Relaxed surfaces of MnAs2O6 (P-31m)

Miller indices refer to the conventional cell with roughly a = 4.8 Å, c = 4.7 Å. A slab's termination, or an adsorbate's site, needn't be the most stable one. Unless it was free, the lattice is the bulk crystal's, which may come from another functional.

A (10-12) slab (32 As, 16 Mn and 96 O atoms), relaxed in HSE06+D4 with the first 80 atoms held:
144
Lattice="9.5593 0 0 0 19.2366 0 0 0 22.1831" pbc="T T F"
O 3.982 2.85 5.834
O 3.982 7.659 5.834
O 3.982 12.468 5.834
O 3.982 17.277 5.834
O 1.022 2.036 6.028
O 1.023 6.845 6.027
O 1.022 11.654 6.028
O 1.023 16.463 6.027
O 5.665 0.875 6.493
O 5.665 5.684 6.493
O 5.665 10.493 6.493
O 5.665 15.302 6.493
As 2.406 2.736 6.649
As 2.406 7.545 6.648
As 2.406 12.354 6.649
As 2.406 17.164 6.648
Mn 8.741 2.38 6.924
O 6.65 3.261 6.95
Mn 8.74 7.189 6.924
O 6.65 8.07 6.949
Mn 8.741 11.999 6.924
O 6.65 12.879 6.95
Mn 8.74 16.807 6.924
O 6.65 17.688 6.949
As 5.019 2.34 7.291
O 2.009 4.213 7.257
As 5.019 7.15 7.29
O 2.009 9.022 7.256
As 5.019 11.959 7.291
O 2.009 13.831 7.257
As 5.019 16.768 7.29
O 2.009 18.64 7.256
O 8.056 0.588 7.772
O 8.056 5.397 7.771
O 8.056 10.206 7.772
O 8.056 15.015 7.771
O 3.288 1.777 7.86
As 6.27 4.778 7.93
O 3.288 6.586 7.86
As 6.27 9.587 7.93
O 3.288 11.395 7.86
As 6.27 14.396 7.93
O 3.288 16.205 7.86
As 6.27 19.205 7.93
O 4.734 3.874 8.282
O 4.734 8.684 8.281
O 4.734 13.493 8.282
O 4.734 18.302 8.281
O 9.335 3.276 8.705
O 9.335 8.086 8.705
O 9.335 12.894 8.705
O 9.335 17.704 8.705
O 5.675 1.487 8.801
O 5.676 6.297 8.8
O 5.675 11.106 8.801
O 5.676 15.915 8.8
Mn 2.787 0.02 9.022
Mn 2.787 4.83 9.022
Mn 2.787 9.639 9.022
Mn 2.787 14.449 9.022
O 0.7 0.908 9.279
O 0.7 5.717 9.278
O 0.7 10.526 9.279
O 0.7 15.335 9.278
As 8.663 0.007 9.429
As 8.663 4.816 9.429
As 8.663 9.625 9.429
As 8.663 14.434 9.429
O 6.981 4.154 9.514
O 6.981 8.963 9.514
O 6.981 13.772 9.514
O 6.981 18.581 9.514
O 1.961 3.06 10.169
O 1.961 7.869 10.169
O 1.961 12.678 10.169
O 1.961 17.488 10.169
As 0.279 2.398 10.254
As 0.279 7.207 10.254
As 0.279 12.016 10.254
As 0.279 16.825 10.254
O 8.259 1.489 10.398
O 8.259 6.298 10.398
O 8.259 11.107 10.398
O 8.259 15.917 10.398
Mn 6.143 2.392 10.648
Mn 6.143 7.202 10.648
Mn 6.143 12.01 10.648
Mn 6.143 16.82 10.648
O 3.253 0.927 10.874
O 3.254 5.737 10.874
O 3.253 10.546 10.874
O 3.254 15.355 10.874
O 9.164 3.93 10.96
O 9.163 8.739 10.96
O 9.164 13.548 10.96
O 9.163 18.357 10.96
O 4.188 3.35 11.38
O 4.188 8.159 11.38
O 4.188 12.969 11.38
O 4.188 17.778 11.38
As 2.669 2.442 11.732
As 2.669 7.251 11.732
As 2.669 12.06 11.732
As 2.669 16.869 11.732
O 5.622 0.623 11.798
O 5.622 5.432 11.798
O 5.622 10.241 11.798
O 5.622 15.05 11.798
O 0.89 1.829 11.892
O 0.89 6.638 11.891
O 0.89 11.448 11.892
O 0.89 16.257 11.891
As 3.899 0.066 12.36
O 6.921 3.021 12.406
As 3.899 4.875 12.36
O 6.921 7.83 12.406
As 3.899 9.684 12.36
O 6.921 12.639 12.406
As 3.899 14.494 12.36
O 6.921 17.448 12.406
Mn 0.157 0.05 12.733
O 2.3 3.952 12.705
Mn 0.157 4.858 12.733
O 2.299 8.762 12.705
Mn 0.157 9.668 12.733
O 2.3 13.571 12.705
Mn 0.157 14.477 12.733
O 2.299 18.38 12.705
As 6.499 4.488 13
As 6.499 9.297 13.001
As 6.499 14.106 13
As 6.499 18.915 13.001
O 3.267 1.531 13.154
O 3.267 6.34 13.154
O 3.267 11.149 13.154
O 3.267 15.959 13.154
O 7.866 0.385 13.631
O 7.866 5.194 13.631
O 7.866 10.004 13.631
O 7.866 14.813 13.631
O 4.934 4.366 13.803
O 4.933 9.175 13.803
O 4.934 13.985 13.803
O 4.933 18.794 13.803
